Relaxed structures: Ccce AuSn4(010) on Fm-3m TiN(100)

1 cell of AuSn4(010) on 5 of TiN(100), with [100] along [01-3]; the film is strained by +2.7% and +2.5% in the plane and −3.0% along its normal. The learned potential PET-MAD placed the film on the substrate, for up to three pairs of terminations. DFT then relaxed up to 6 Å on each side of the interface, with the rest of the substrate held and the rest of the film rigid, and the same atoms of each slab alone.

The interface (4 Au, 30 N, 16 Sn and 30 Ti atoms), relaxed in r2SCAN+rVV10:
80
Lattice="2.9929 5.9858 0 -5.9858 2.9929 0 0 0 35.84" pbc="T T F"
N -5.984 2.993 6.73
N -2.991 2.993 6.73
N 0.001 2.993 6.73
N -2.991 5.985 6.73
N 0.001 5.985 6.73
Ti -1.496 1.494 6.913
Ti -4.489 4.487 6.913
Ti -1.496 4.487 6.913
Ti 1.497 4.487 6.913
Ti -1.496 7.48 6.913
N -1.497 1.495 8.893
Ti -2.995 2.991 8.914
Ti -0.002 2.991 8.914
N -4.49 4.488 8.893
N -1.497 4.488 8.893
N 1.496 4.488 8.893
Ti -2.995 5.984 8.914
Ti -0.002 5.984 8.914
Ti 2.991 5.984 8.914
N -1.497 7.481 8.893
Ti -1.499 1.496 10.994
N -2.993 2.992 11.023
N 0 2.992 11.023
Ti -4.492 4.489 10.994
Ti -1.499 4.489 10.994
Ti 1.494 4.489 10.994
N -2.993 5.984 11.023
N 0 5.985 11.023
N 2.992 5.984 11.023
Ti -1.499 7.482 10.994
N -1.498 1.496 13.1
Ti -2.995 2.99 13.137
Ti -0.002 2.992 13.141
N -4.492 4.489 13.1
N -1.497 4.487 13.1
N 1.494 4.487 13.1
Ti -2.995 5.986 13.136
Ti -0.003 5.985 13.137
Ti 2.992 5.984 13.137
N -1.498 7.481 13.098
Ti -1.497 1.496 15.224
Ti -4.491 4.488 15.223
Ti -1.499 4.487 15.223
Ti 1.493 4.486 15.224
Ti -1.499 7.48 15.217
N -2.993 2.991 15.255
N -0.002 2.991 15.28
N -2.997 5.983 15.255
N -0.002 5.982 15.259
N 2.99 5.985 15.259
Ti 0.001 0 17.298
N -1.498 1.487 17.314
Ti -2.995 2.984 17.295
Ti -0.002 2.991 17.34
N -4.488 4.486 17.313
N -1.503 4.487 17.313
N 1.494 4.493 17.314
Ti -2.995 5.99 17.296
Ti -0.006 5.981 17.298
N -1.499 7.479 17.319
Sn -2.764 2.95 20.289
Au -0.011 2.97 20.26
Sn -3.246 5.981 20.287
Sn 0.059 0.182 20.355
Sn -0.077 5.755 20.353
Sn 0.434 1.475 23.038
Sn -3.087 1.962 23.029
Sn -0.477 4.458 23.034
Sn -2.941 6.962 23.029
Au -3.014 4.462 24.527
Au 1.475 5.959 24.527
Sn -1.465 2.49 25.983
Sn -4.998 2.939 25.999
Sn 1.428 3.454 25.982
Sn -1.029 5.997 25.996
Sn -5.353 3.996 28.8
Sn -0.685 4.912 28.791
Sn -1.98 2.298 28.858
Sn -4.057 6.606 28.862
Au -1.523 7.448 29.107

The strained slab of Ccce AuSn4(010) alone (4 Au and 16 Sn atoms), relaxed in r2SCAN+rVV10:
20
Lattice="2.9929 5.9858 0 -5.9858 2.9929 0 0 0 22.4" pbc="T T F"
Au -0.033 2.946 6.593
Sn -3.494 6.775 6.848
Sn -2.559 2.108 6.851
Sn -5.178 3.403 6.948
Sn -0.874 5.481 6.95
Sn -3.069 1.938 9.731
Sn -2.986 6.954 9.729
Sn 0.46 1.466 9.751
Sn -0.528 4.432 9.753
Au -3.028 4.446 11.218
Au 1.461 5.943 11.218
Sn -1.479 2.474 12.674
Sn -5.012 2.924 12.69
Sn 1.414 3.438 12.673
Sn -1.043 5.981 12.687
Sn -1.994 2.282 15.549
Sn -5.367 3.98 15.491
Sn -0.699 4.896 15.482
Sn -4.07 6.59 15.553
Au -1.537 7.432 15.798
